Relaxed point defects in SiSr19O20 (P21)

Each is one defect in a periodic cell, named by the atoms that it adds and removes. Nearby atoms may have rearranged, and its site needn't be the most stable one. Unless it was free, the lattice is the bulk crystal's, which may come from another functional.

One Sr vacancy (O40Si2Sr37), relaxed in r2SCAN:
79
Lattice="0 -10.3032 0 -10.32 0 -0.0188 -13.0209 0 -12.9498" pbc="T T T"
O -18.178 -10.292 -12.948
Sr -18.166 -7.691 -12.95
Sr -13.004 -7.679 -12.859
Sr -20.739 -5.142 -12.894
O -18.112 -5.138 -12.94
Sr -20.647 -10.296 -12.824
O -13.096 -5.04 -12.368
Si -13.346 -4.768 -10.658
O -13.151 -2.963 -10.585
O -12.982 -8.165 -10.514
O -15.093 -4.98 -10.504
Sr -15.445 -7.773 -10.382
O -18.055 -7.745 -10.39
Sr -10.507 -7.595 -10.358
O -20.301 -5.17 -10.442
Sr -18.011 -5.179 -10.358
Sr -20.702 -2.741 -10.38
O -18.132 -2.574 -10.392
Sr -15.645 -2.505 -10.386
O -20.747 -0.115 -10.427
O -15.534 -0.021 -10.442
Sr -18.137 -10.281 -10.345
Sr -12.98 -0.153 -10.273
Sr -10.421 -0.013 -7.878
Sr -18.127 -7.692 -7.808
O -15.527 -7.716 -7.822
O -10.411 -7.727 -7.827
Sr -12.973 -7.613 -7.845
O -18.031 -5.153 -7.799
Sr -10.496 -5.161 -7.846
O -15.553 -2.575 -7.804
O -10.427 -2.602 -7.823
Sr -7.826 -2.617 -7.758
O -13.012 -0.084 -7.831
O -18.112 -0.004 -7.802
Sr -15.441 -5.146 -7.684
Sr -12.983 -2.723 -7.698
Sr -15.543 -0.001 -7.733
O -13.005 -5.167 -7.345
O -10.377 -0.007 -5.509
O -10.325 -5.155 -5.384
Sr -12.878 -10.298 -5.155
Sr -7.916 -10.295 -5.233
O -5.306 -10.299 -5.18
Sr -10.385 -7.796 -5.242
Sr -5.206 -7.708 -5.174
Sr -7.891 -5.159 -5.152
Sr -5.23 -2.588 -5.168
Sr -10.383 -2.513 -5.209
O -12.925 -7.774 -5.131
O -7.829 -7.747 -5.129
O -5.273 -5.147 -5.147
O -7.835 -2.554 -5.131
O -12.935 -2.545 -5.138
Sr -12.785 -5.173 -4.994
Sr -5.308 -10.28 -2.628
O -2.985 -10.29 -2.581
O -10.366 -8.802 -2.573
Sr -12.906 -7.832 -2.618
O -5.29 -7.748 -2.581
Sr -7.825 -7.611 -2.586
Sr -5.195 -5.158 -2.614
Sr -7.798 -2.678 -2.602
O -5.293 -2.533 -2.588
Sr -2.647 -2.459 -2.619
O -10.362 -1.491 -2.589
O -7.689 -5.141 -2.502
O -2.746 -5.13 -2.51
O -8.186 -10.297 -2.394
Si -9.846 -10.296 -2.095
O -10.131 -0.013 -0.425
Sr -2.612 -10.283 -0.118
Sr -2.563 -5.135 -0.141
Sr -10.336 -2.619 -0.146
O -2.542 -2.524 -0.07
O -7.775 -7.702 -0.023
O -2.511 -7.718 -0.034
O -7.794 -2.579 -0.035
Sr -5.159 -2.591 -0.027
